Relaxed point defects in Zr2C8Nb4Sc4Ge (P2/m)

Each is one defect in a periodic cell, named by the atoms that it adds and removes. Nearby atoms may have rearranged, and its site needn't be the most stable one. Unless it was free, the lattice is the bulk crystal's, which may come from another functional.

One interstitial He atom (C16Ge2HeNb8Sc8Zr4, net moment 0.8 μB), relaxed in r2SCAN with the lattice free:
39
Lattice="0 6.4952 0 -1.9924 9.7428 14.48 7.6155 -12.9905 -14.437" pbc="T T T"
Nb 6.742 -8.118 -11.801
Nb 6.743 -4.87 -11.806
Sc 5.753 -6.477 -9.304
Sc 5.753 -3.264 -9.304
Ge 3.875 -6.483 -7.23
Ge 3.875 -3.258 -7.23
Sc 4.783 -4.87 -5.155
Sc 4.753 -1.623 -5.129
C 5.734 -3.241 -3.923
C 2.905 -1.623 -3.913
C 5.734 -0.005 -3.923
C 2.899 1.625 -3.941
Nb 3.842 -3.249 -2.62
Nb 3.842 0.003 -2.62
C 4.771 -1.623 -1.362
C 1.96 0 -1.383
C 4.771 1.625 -1.363
C 1.96 3.249 -1.383
Zr 2.887 -1.623 0.012
Zr 0.075 0.001 -0.011
Zr 2.887 1.625 0.011
Zr 0.075 3.249 -0.011
C 3.813 0.002 1.402
C 1.005 1.625 1.383
C 3.813 3.248 1.402
C 1.003 4.872 1.381
Nb 1.931 3.244 2.639
Nb 1.931 6.501 2.639
C 0.041 3.25 3.937
C 2.873 4.872 3.944
C 0.041 6.495 3.937
C 2.872 1.625 3.958
Sc 1.009 4.872 5.148
Sc 0.993 8.12 5.178
He -0.936 11.368 8.062
Sc 0.028 6.524 9.337
Sc 0.028 9.716 9.337
Nb -0.966 8.12 11.829
Nb -0.971 11.368 11.822
